Relaxed structures from a DFT study of an N vacancy near the interface of SiO2 on Si3N4

They can include metastable forms and reference structures, such as a clean host or a free molecule. Learned potentials proposed many of the starting structures, and made any amorphous part.

A periodic cell (H11N80O75Si97, charge +2, net moment 1 μB), relaxed in r2SCAN:
263
Lattice="11.3 0 0 0 11.3 0 0.0291 0.0511 25.4063" pbc="T T T"
O 8.404 8.844 0.003
O 6.302 10.169 0.136
Si 6.856 8.647 0.262
Si 3.186 9.755 0.317
O 10.496 10.599 0.307
O 8.978 5.895 0.379
N 1.801 6.521 0.384
N 10.7 7.883 0.439
Si 9.64 2.273 0.66
O 4.964 5.985 0.839
N 4.18 8.415 0.866
N 1.65 9.288 0.902
O 11.063 2.993 0.986
Si 1.14 2.061 1.063
Si 6.082 4.848 1.076
N 3.748 11.191 1.066
N 8.28 3.098 1.216
Si 5.483 10.961 1.239
Si 3.444 3.889 1.363
Si 10.005 6.618 1.386
N 6.228 1.099 1.55
O 2.527 2.594 1.7
N 5.058 3.571 1.741
N 9.259 0.89 1.837
N 6.622 8.01 1.887
Si 10.619 11.138 1.853
Si 7.75 1.603 2.009
N 11.211 5.533 1.984
Si 1.526 6.195 2.003
N 0.66 0.915 2.222
N 2.708 5.03 2.4
N 7.102 5.294 2.427
Si 5.034 8.494 2.42
Si 1.282 9.216 2.594
Si 5.506 2.203 2.685
Si 8.021 3.886 2.716
N 5.213 10.147 2.79
Si 3.747 11.079 2.846
Si 7.391 6.927 2.948
N 9.142 7.077 2.923
H 10.253 9.088 2.943
N 10.961 9.812 2.873
N 1.432 7.58 3.159
N 7.075 2.556 3.367
Si 10.978 4.586 3.383
N 2.397 10.216 3.484
N 4.284 1.334 3.609
N 9.473 3.839 3.655
H 3.518 7.26 3.705
H 9.719 1.424 3.816
Si 0.717 1.711 3.831
N 0.896 3.453 3.785
N 4.453 7.63 3.821
Si 2.368 4.354 3.913
N 10.471 1.311 4.484
Si 9.679 6.685 4.523
N 11.139 5.9 4.619
N 6.897 7.26 4.655
N 2.442 5.797 4.827
Si 1.224 6.928 4.847
N 1.964 1.147 4.921
N 3.435 3.61 5.024
Si 3.495 1.942 5.052
Si 1.961 10.69 5.078
H 7.393 2.335 5.155
Si 9.043 3.828 5.346
N 8.513 5.456 5.25
Si 5.296 7.284 5.267
N 0.409 10.344 5.667
Si 10.336 0.241 5.751
N 8.04 2.593 5.914
N 9.337 7.694 5.892
Si 3.356 5.056 6.005
Si 7.858 6.784 6.017
H 5.611 10.846 5.995
N 4.91 5.744 6.111
H 10.883 4.868 6.216
N 3.159 10.088 6.205
N 8.997 10.586 6.273
N 4.174 1.601 6.628
N 10.183 4.208 6.562
N 5.36 8.379 6.708
Si 4.394 11.235 6.698
Si 9.417 9.014 6.929
N 10.794 0.82 7.271
N 2.313 5.228 7.397
Si 3.906 8.99 7.354
Si 0.442 10.631 7.36
Si 7.474 2.412 7.517
Si 5.844 5.233 7.485
N 7.118 6.462 7.507
Si 1.762 6.857 7.627
N 6.081 3.489 7.668
N 6.84 0.755 7.845
Si 8.1 10.829 7.766
N 7.9 9.076 7.877
N 10.878 9.267 7.945
Si 6.542 8.059 8.001
N 1.694 0.236 8.129
Si 4.647 2.534 8.057
N 0.58 3.185 8.195
Si 10.236 3.794 8.22
N 3.188 7.71 8.21
Si 0.548 1.505 8.38
N 4.309 10.562 8.415
N 8.933 2.69 8.469
Si 1.961 4.097 8.625
N 3.269 3.11 8.872
N 4.92 5.5 8.872
N 0.643 6.958 8.962
Si 5.71 0.213 9.109
N 8.935 11.185 9.209
Si 0.289 8.596 9.332
Si 4.295 6.968 9.441
Si 2.575 10.954 9.439
N 10.209 4.889 9.522
N 5.642 8.091 9.511
Si 9.419 1.49 9.618
N 4.979 1.639 9.554
H 5.255 4.958 9.662
N 1.748 9.526 9.879
N 11.124 1.318 9.956
H 9.32 4.978 9.995
N 1.673 4.778 10.177
Si 0.246 5.735 10.203
N 6.495 10.583 10.253
Si 3.566 2.258 10.391
N 2.441 0.954 10.651
Si 8.062 11.176 10.685
N 10.932 8.699 10.9
Si 5.885 9.103 10.898
N 8.432 1.589 10.99
N 3.822 6.478 11.014
H 8.813 7.085 11.012
Si 0.632 0.857 11.394
Si 2.911 4.983 11.352
Si 1.201 9.207 11.496
N 3.699 3.444 11.673
N 11.16 6.25 11.826
Si 9.978 7.557 11.776
N 4.464 9.164 11.907
O 7.067 8.726 11.957
N 8.707 10.757 12.233
Si 3.764 7.62 12.324
N 0.966 10.681 12.278
N 2.039 7.99 12.401
Si 9.076 1.172 12.513
N 10.782 1.594 12.595
O 2.218 5.381 12.773
O 5.606 4.736 12.909
Si 1.146 6.591 12.944
Si 7.451 9.935 13.031
N 6.095 11.056 13.014
Si 4.542 3.526 13.254
N 9.614 8.165 13.327
Si 4.614 10.244 13.325
O 3.268 11.135 13.516
O 5.418 2.228 13.571
H 10.217 8.947 13.569
O 8.042 1.626 13.693
N 4.658 7.038 13.738
Si 1.71 10.751 13.823
Si 6.019 5.948 13.913
O 7.462 6.748 13.891
Si 6.506 1.131 13.968
Si 0.117 1.893 14.146
O 1.217 3.065 14.165
O 0.829 6.872 14.513
Si 8.416 7.933 14.54
O 0.896 0.555 14.629
O 3.608 3.736 14.597
O 1.533 9.408 14.664
N 7.572 9.439 14.67
N 4.849 9.533 14.891
O 10.259 2.207 15.198
Si 4.519 7.903 15.241
O 6.195 5.139 15.314
Si 2.255 3.282 15.416
O 6.373 0.514 15.472
Si 1.53 8.008 15.469
Si 6.276 10.175 15.66
O 3.051 7.601 15.821
O 9.134 7.765 15.968
O 2.429 1.862 16.23
O 5.654 7.389 16.302
O 1.531 4.358 16.439
Si 6.342 5.954 16.708
Si 10.235 2.007 16.804
O 10.521 5.796 16.819
O 0.814 8.241 16.882
O 8.737 1.571 17.145
O 0.079 0.968 17.25
Si 9.315 6.782 17.242
O 7.839 6.084 17.314
O 6.125 9.948 17.261
Si 1.685 0.901 17.374
Si 0.223 4.668 17.404
O 1.961 10.578 17.475
O 10.587 3.372 17.556
O 5.469 5.138 17.75
Si 1.203 9.264 18.102
O 4.67 2.808 18.387
Si 7.963 1.794 18.539
O 7.267 3.257 18.6
Si 5.814 10.777 18.634
O 6.83 0.698 18.689
O 2.247 1.592 18.73
O 9.668 7.503 18.663
O 11.072 9.712 18.723
O 4.362 0.175 18.771
Si 5.794 3.921 18.751
O 0.614 5.115 18.893
Si 3.812 1.659 19.143
O 2.078 8.415 19.198
Si 9.969 8.847 19.544
O 9.05 1.495 19.691
O 8.546 9.566 19.785
O 6.016 9.847 19.951
O 5.729 4.64 20.192
O 3.826 6.582 20.211
Si 0.726 4.989 20.499
Si 2.491 7.483 20.479
O 3.903 2.123 20.688
O 1.814 3.819 20.748
O 1.301 6.456 20.939
Si 7.356 9.854 20.865
O 10.61 8.755 21.048
Si 4.823 5.631 21.09
Si 8.957 1.003 21.229
O 10.629 4.573 21.28
Si 3.12 3.262 21.522
O 7.654 11.341 21.491
O 10.228 0.078 21.612
O 2.864 8.467 21.728
O 8.943 2.423 22.018
O 3.971 4.569 21.98
O 5.767 6.553 22.007
O 7.248 8.74 22.042
Si 10.821 9.97 22.129
Si 10.014 3.572 22.439
O 1.095 10.279 22.396
O 2.653 2.495 22.845
Si 6.785 7.428 22.89
O 11.259 2.713 22.996
Si 2.166 9.212 22.964
O 8.075 6.522 23.3
O 10.09 9.461 23.486
Si 1.379 2.972 23.677
O 9.292 4.331 23.694
O 1.418 4.655 23.778
O 1.248 8.154 23.802
O 3.653 6.59 24.03
O 3.199 9.818 24.08
Si 8.302 5.376 24.429
N 6.094 7.804 24.428
Si 2.513 5.545 24.593
H 9.607 1.792 24.711
O 1.459 1.915 24.915
O 6.876 4.808 25.024
Si 9.938 9.277 25.071
O 3.328 4.293 25.225
Si 4.673 7.212 25.16
Si 1.056 8.014 25.39

A periodic cell (H11N80O75Si97, charge +2, net moment 1 μB), relaxed in r2SCAN:
263
Lattice="11.3 0 0 0 11.3 0 0.0291 0.0511 25.4063" pbc="T T T"
O 6.321 10.145 0.129
Si 6.89 8.625 0.224
N 1.812 6.466 0.309
Si 3.227 9.738 0.273
O 10.517 10.592 0.298
O 8.991 5.902 0.375
N 10.737 7.868 0.412
Si 9.654 2.245 0.656
O 4.997 5.944 0.807
N 4.201 8.374 0.804
N 1.684 9.279 0.833
O 11.091 2.954 0.941
Si 1.162 2.021 1.048
Si 6.115 4.807 1.069
N 3.784 11.151 1.074
N 8.313 3.078 1.248
Si 3.481 3.832 1.331
Si 5.515 10.913 1.26
Si 10.032 6.616 1.376
N 6.263 1.044 1.601
O 2.552 2.549 1.692
N 5.091 3.523 1.737
N 9.28 0.864 1.839
N 6.653 7.976 1.833
Si 1.554 6.136 1.925
Si 10.64 11.115 1.851
Si 7.779 1.581 2.037
N 11.226 5.519 1.982
N 0.673 0.894 2.222
N 2.733 4.975 2.355
N 7.124 5.272 2.422
Si 5.046 8.422 2.355
Si 1.327 9.194 2.523
Si 5.527 2.16 2.715
Si 8.049 3.875 2.74
N 11.002 9.767 2.837
N 5.216 10.06 2.793
Si 7.418 6.911 2.912
N 9.168 7.085 2.913
H 10.294 9.041 2.882
Si 3.767 11.026 2.863
N 1.526 7.548 3.006
N 7.101 2.541 3.39
Si 11.003 4.646 3.431
H 3.69 6.86 3.449
N 2.397 10.178 3.489
N 4.306 1.275 3.631
N 9.491 3.898 3.702
N 4.466 7.463 3.684
H 9.702 1.487 3.819
Si 0.707 1.707 3.825
N 0.88 3.449 3.769
Si 2.383 4.276 3.869
N 10.456 1.334 4.473
Si 9.73 6.774 4.533
N 11.221 6.042 4.633
N 6.884 7.222 4.606
Si 1.423 7.02 4.687
N 2.449 5.718 4.765
N 1.945 1.12 4.911
N 3.404 3.525 5.028
Si 3.511 1.851 5.099
Si 1.881 10.678 5.062
H 7.428 2.403 5.161
Si 5.265 7.148 5.164
N 8.582 5.532 5.285
Si 9.075 3.893 5.397
N 0.318 10.361 5.649
Si 10.28 0.289 5.755
N 8.056 2.663 5.94
N 9.287 7.797 5.856
Si 3.314 4.993 5.974
Si 7.838 6.849 5.992
N 4.881 5.639 6.058
H 10.904 4.956 6.309
N 2.997 10.049 6.274
N 8.909 10.682 6.262
H 5.487 10.625 6.4
N 10.2 4.285 6.624
N 5.092 8.233 6.568
N 4.146 1.484 6.682
Si 3.355 8.404 6.731
Si 9.313 9.105 6.901
Si 4.225 11.072 6.98
N 10.756 0.836 7.274
Si 0.39 10.628 7.345
N 2.261 5.142 7.367
N 7.029 6.534 7.441
Si 7.447 2.452 7.529
Si 5.815 5.239 7.457
N 6.051 3.509 7.634
N 7.719 9.151 7.75
Si 7.979 10.894 7.75
N 6.778 0.844 7.898
Si 6.36 8.131 7.873
N 10.77 9.3 7.943
Si 4.661 2.502 8.067
N 1.634 0.198 8.156
N 0.532 3.129 8.275
Si 10.212 3.784 8.254
N 3.16 7.596 8.328
Si 0.503 1.447 8.421
Si 1.95 6.437 8.446
N 8.91 2.699 8.485
Si 1.938 3.961 8.54
N 4.202 10.809 8.709
N 3.243 3.039 8.865
N 4.941 5.515 8.891
N 0.464 6.988 9.025
Si 5.651 0.349 9.232
N 8.87 11.174 9.192
Si 0.193 8.663 9.335
Si 4.399 7.013 9.478
N 5.652 8.166 9.477
Si 2.586 10.95 9.456
Si 9.386 1.467 9.608
N 10.188 4.81 9.628
H 5.317 4.948 9.646
N 5.088 1.843 9.695
N 1.799 5.099 9.931
N 1.677 9.531 9.878
N 11.074 1.266 9.98
H 9.367 4.698 10.21
Si 0.137 5.774 10.255
N 6.468 10.652 10.295
Si 3.564 2.272 10.418
N 2.403 0.986 10.675
Si 8.044 11.188 10.695
N 10.867 8.721 10.927
Si 5.863 9.165 10.88
N 8.422 1.596 10.991
N 3.899 6.532 11.046
H 8.768 7.079 11.058
Si 2.971 5.069 11.306
Si 0.627 0.86 11.406
Si 1.156 9.217 11.492
N 3.643 3.503 11.658
Si 9.927 7.582 11.809
N 11.112 6.255 11.874
N 4.446 9.21 11.916
O 7.035 8.762 11.953
N 8.693 10.774 12.247
Si 3.759 7.676 12.344
N 0.951 10.683 12.293
N 2.017 7.992 12.377
Si 9.062 1.19 12.514
N 10.769 1.606 12.604
O 2.168 5.382 12.681
O 5.561 4.778 12.909
Si 1.133 6.608 12.944
Si 7.425 9.964 13.035
N 6.075 11.09 13.032
Si 4.501 3.565 13.25
Si 4.598 10.281 13.339
N 9.596 8.185 13.363
O 3.251 11.169 13.536
O 5.384 2.265 13.551
H 10.177 8.99 13.579
O 8.018 1.665 13.684
N 4.625 7.076 13.762
Si 1.697 10.758 13.83
Si 5.987 5.983 13.921
O 7.429 6.785 13.898
Si 6.481 1.175 13.966
Si 0.098 1.889 14.157
O 1.196 3.064 14.172
O 0.863 6.859 14.522
O 0.871 0.547 14.646
O 3.572 3.77 14.595
Si 8.385 7.964 14.562
O 1.549 9.4 14.655
N 7.554 9.475 14.676
N 4.835 9.568 14.908
O 10.239 2.203 15.209
O 6.173 5.161 15.312
Si 4.511 7.939 15.27
Si 2.232 3.287 15.422
O 6.351 0.563 15.476
Si 1.536 8.013 15.479
Si 6.267 10.221 15.663
O 3.053 7.627 15.871
O 9.097 7.783 15.99
O 2.424 1.865 16.225
O 5.653 7.411 16.316
O 1.503 4.353 16.449
Si 6.328 5.966 16.713
Si 10.221 2 16.814
O 10.502 5.8 16.817
O 0.791 8.248 16.875
O 8.732 1.536 17.157
Si 9.297 6.785 17.249
O 0.078 0.977 17.261
O 7.824 6.081 17.323
O 6.144 9.974 17.262
Si 1.683 0.901 17.37
Si 0.194 4.666 17.41
O 1.958 10.577 17.465
O 10.55 3.375 17.559
O 5.452 5.14 17.744
Si 1.203 9.262 18.096
O 4.675 2.791 18.347
Si 7.96 1.794 18.547
O 7.269 3.26 18.568
Si 5.82 10.777 18.645
O 6.818 0.712 18.729
O 2.253 1.586 18.724
Si 5.79 3.909 18.726
O 9.665 7.5 18.668
O 11.077 9.715 18.721
O 4.359 0.159 18.763
O 0.589 5.107 18.898
Si 3.822 1.65 19.121
O 2.082 8.398 19.177
Si 9.974 8.848 19.539
O 9.046 1.51 19.702
O 8.556 9.578 19.77
O 6.025 9.839 19.955
O 5.725 4.606 20.176
O 3.837 6.559 20.193
Si 0.738 4.975 20.502
Si 2.506 7.468 20.46
O 3.935 2.123 20.66
O 1.835 3.806 20.726
O 1.319 6.443 20.933
Si 7.373 9.845 20.861
O 10.62 8.749 21.039
Si 4.832 5.609 21.075
Si 8.967 0.996 21.234
O 10.655 4.55 21.3
Si 3.137 3.244 21.502
O 7.671 11.326 21.501
O 10.247 0.074 21.594
O 2.897 8.464 21.693
O 8.954 2.409 22.037
O 3.981 4.551 21.975
O 5.795 6.529 21.974
O 7.286 8.709 22.019
Si 10.849 9.969 22.11
O 1.126 10.277 22.358
Si 10.043 3.544 22.455
O 2.671 2.441 22.805
Si 6.821 7.393 22.859
Si 2.201 9.214 22.928
O 11.278 2.66 22.997
O 8.101 6.474 23.273
O 10.136 9.461 23.473
Si 1.409 2.913 23.658
O 9.344 4.307 23.72
O 1.46 4.595 23.737
O 1.29 8.144 23.757
O 3.698 6.537 23.988
O 3.242 9.823 24.035
Si 8.334 5.353 24.427
N 6.13 7.775 24.392
Si 2.557 5.489 24.543
H 9.575 1.767 24.71
O 1.509 1.867 24.904
O 6.916 4.766 25.02
Si 4.712 7.168 25.117
Si 9.975 9.268 25.054
O 3.369 4.239 25.192
Si 1.092 7.986 25.342
O 8.465 8.886 25.367

A periodic cell (H11N80O75Si97, charge +3), relaxed in r2SCAN:
263
Lattice="11.3 0 0 0 11.3 0 0.0291 0.0511 25.4063" pbc="T T T"
O 6.256 10.194 0.116
N 1.74 6.511 0.241
Si 6.811 8.67 0.235
Si 3.162 9.784 0.25
O 8.897 5.929 0.324
O 10.418 10.635 0.301
N 10.665 7.903 0.381
Si 9.568 2.31 0.674
O 4.905 5.996 0.817
N 4.118 8.429 0.832
N 1.604 9.331 0.79
Si 1.091 2.057 1.041
O 11.013 2.995 1.014
N 3.706 11.214 1.034
Si 6.039 4.868 1.057
Si 5.446 10.989 1.222
N 8.222 3.142 1.256
Si 3.399 3.896 1.338
Si 9.923 6.652 1.316
N 6.183 1.125 1.559
O 2.471 2.611 1.674
N 5.004 3.596 1.738
N 9.199 0.924 1.846
Si 1.44 6.117 1.808
Si 10.544 11.166 1.845
N 11.126 5.509 1.889
N 6.555 8.038 1.853
Si 7.697 1.643 2.037
N 0.628 0.903 2.2
N 2.632 5.045 2.391
N 7.032 5.331 2.416
Si 4.973 8.519 2.391
Si 1.233 9.284 2.466
Si 5.45 2.229 2.684
Si 7.945 3.93 2.768
N 9.082 7.126 2.839
N 10.918 9.813 2.826
N 5.157 10.171 2.77
Si 3.695 11.102 2.813
Si 7.316 6.969 2.933
N 1.367 7.589 2.909
H 10.222 9.073 2.86
Si 10.898 4.497 3.254
N 6.999 2.586 3.394
N 2.357 10.193 3.449
N 4.21 1.37 3.594
N 9.436 3.793 3.657
H 3.519 7.177 3.655
Si 0.687 1.675 3.815
N 0.847 3.437 3.753
N 4.384 7.667 3.81
H 9.671 1.534 3.896
Si 2.285 4.36 3.91
Si 9.56 6.661 4.428
Si 1.107 6.815 4.351
N 10.459 1.259 4.463
N 11.049 5.9 4.498
N 6.826 7.397 4.634
N 1.93 1.106 4.92
N 2.351 5.9 4.854
N 8.382 5.475 5.046
Si 3.439 1.948 5.058
H 7.43 2.406 5.139
N 3.315 3.646 5.065
Si 1.934 10.632 5.065
Si 5.254 7.351 5.259
Si 9.038 3.954 5.394
N 0.38 10.281 5.643
Si 10.308 0.213 5.737
N 9.312 7.662 5.828
N 8.079 2.639 5.909
Si 7.803 6.76 5.921
Si 3.293 5.125 6.016
H 5.53 10.789 5.976
N 4.848 5.778 6.112
N 8.975 10.566 6.248
N 3.083 9.974 6.26
H 10.81 5.018 6.362
N 4.123 1.548 6.621
N 10.153 4.295 6.629
Si 4.321 11.162 6.703
N 5.297 8.354 6.785
Si 9.389 8.976 6.865
N 10.79 0.775 7.255
Si 0.429 10.582 7.338
N 2.307 5.215 7.431
Si 5.837 5.209 7.445
N 7.107 6.431 7.44
Si 7.485 2.394 7.484
Si 3.862 8.918 7.488
N 6.06 3.453 7.605
N 6.834 0.724 7.818
N 7.905 9.049 7.842
Si 8.101 10.801 7.753
N 10.842 9.231 7.918
Si 4.657 2.483 8.031
Si 6.577 8.023 7.989
N 1.681 0.189 8.115
N 0.587 3.11 8.248
Si 10.24 3.761 8.211
Si 0.528 1.435 8.393
N 4.274 10.517 8.45
N 8.937 2.654 8.464
Si 1.968 3.971 8.547
N 3.303 7.614 8.51
Si 2.063 6.461 8.577
N 3.293 3.069 8.874
N 5.025 5.437 8.926
Si 5.722 0.181 9.101
N 0.539 6.975 9.069
N 8.919 11.157 9.209
Si 0.204 8.63 9.351
Si 2.553 10.927 9.44
N 4.998 1.609 9.539
Si 9.411 1.458 9.615
H 5.389 4.815 9.641
N 10.249 4.761 9.623
Si 4.554 6.909 9.593
N 5.817 8.05 9.574
N 1.692 9.513 9.868
N 11.11 1.246 9.963
N 1.859 5.09 9.964
H 9.417 4.674 10.194
Si 0.176 5.739 10.273
N 6.503 10.579 10.268
Si 3.59 2.211 10.386
N 2.443 0.93 10.64
Si 8.07 11.166 10.7
N 10.896 8.696 10.945
Si 5.949 9.102 10.943
N 8.437 1.581 10.991
N 3.999 6.44 11.123
H 8.806 7.048 11.078
Si 3.029 5.001 11.341
Si 0.621 0.819 11.405
Si 1.194 9.178 11.502
N 3.705 3.425 11.648
Si 9.959 7.55 11.838
N 11.147 6.223 11.889
N 4.507 9.151 11.929
O 7.119 8.733 12.005
N 8.731 10.762 12.248
N 2.065 7.936 12.348
N 0.996 10.655 12.284
Si 3.81 7.623 12.382
Si 9.084 1.178 12.517
N 10.796 1.576 12.597
O 2.203 5.321 12.697
O 5.579 4.737 12.95
Si 1.177 6.562 12.95
N 6.122 11.058 13.028
Si 7.487 9.95 13.072
Si 4.532 3.513 13.275
Si 4.645 10.248 13.346
N 9.62 8.145 13.393
O 3.298 11.145 13.507
O 5.412 2.217 13.562
H 10.237 8.911 13.649
O 8.045 1.647 13.686
N 4.64 7.037 13.81
Si 1.748 10.739 13.825
O 7.438 6.755 13.929
Si 6.517 1.141 13.977
Si 6.003 5.941 13.967
Si 0.123 1.861 14.158
O 1.208 3.045 14.174
O 0.917 6.839 14.521
O 0.906 0.52 14.632
O 3.588 3.721 14.6
Si 8.399 7.931 14.591
O 1.616 9.367 14.625
N 7.59 9.458 14.706
N 4.866 9.542 14.912
O 10.248 2.163 15.19
Si 4.535 7.921 15.307
Si 2.238 3.269 15.433
O 6.185 5.128 15.358
O 6.381 0.534 15.481
Si 1.569 8 15.487
Si 6.29 10.197 15.685
O 3.078 7.624 15.918
O 9.096 7.766 16.023
O 2.408 1.849 16.24
O 5.692 7.401 16.335
O 1.522 4.355 16.441
Si 10.208 1.995 16.802
O 10.52 5.801 16.816
Si 6.344 5.95 16.752
O 0.774 8.262 16.846
O 8.703 1.579 17.133
O 0.051 0.959 17.256
Si 9.308 6.764 17.278
O 6.121 9.962 17.276
Si 1.657 0.895 17.387
Si 0.209 4.663 17.401
O 7.842 6.048 17.355
O 10.566 3.371 17.529
O 1.937 10.574 17.471
O 5.439 5.164 17.786
Si 1.166 9.262 18.087
O 4.634 2.814 18.369
Si 7.932 1.81 18.529
O 7.233 3.271 18.589
Si 5.789 10.792 18.644
O 6.797 0.719 18.698
O 2.215 1.591 18.738
O 9.667 7.479 18.697
O 11.036 9.711 18.705
O 4.332 0.18 18.76
Si 5.756 3.921 18.759
O 0.594 5.102 18.891
Si 3.784 1.664 19.134
O 2.036 8.389 19.161
Si 9.948 8.847 19.548
O 9.027 1.513 19.673
O 8.518 9.556 19.778
O 5.985 9.859 19.955
O 5.683 4.609 20.214
O 3.778 6.551 20.188
Si 2.456 7.472 20.449
Si 0.696 4.986 20.498
O 3.891 2.132 20.677
O 1.781 3.811 20.75
O 1.267 6.455 20.937
Si 7.333 9.86 20.858
O 10.601 8.78 21.046
Si 4.774 5.621 21.087
Si 8.926 1.019 21.209
O 10.593 4.577 21.271
O 7.636 0.046 21.478
Si 3.09 3.252 21.516
O 10.211 0.113 21.585
O 2.848 8.488 21.668
O 8.886 2.437 21.999
O 3.923 4.566 21.997
O 5.706 6.574 21.982
O 7.217 8.75 22.036
Si 10.81 10.011 22.105
Si 9.965 3.576 22.419
O 1.087 10.328 22.356
O 2.614 2.453 22.822
Si 6.735 7.437 22.861
Si 2.157 9.248 22.896
O 11.201 2.7 22.975
O 8.011 6.506 23.25
O 10.075 9.513 23.467
Si 1.331 2.946 23.629
O 9.249 4.332 23.682
O 1.403 4.63 23.694
O 1.226 8.183 23.713
O 3.647 6.591 23.976
O 3.2 9.837 24.016
Si 8.234 5.373 24.385
N 6.056 7.818 24.406
Si 2.502 5.53 24.481
H 9.537 1.845 24.72
O 1.391 1.919 24.894
O 6.815 4.804 24.999
Si 9.89 9.313 25.041
Si 4.636 7.224 25.131
O 3.276 4.302 25.205
Si 1.011 8.037 25.291
O 8.391 8.911 25.384
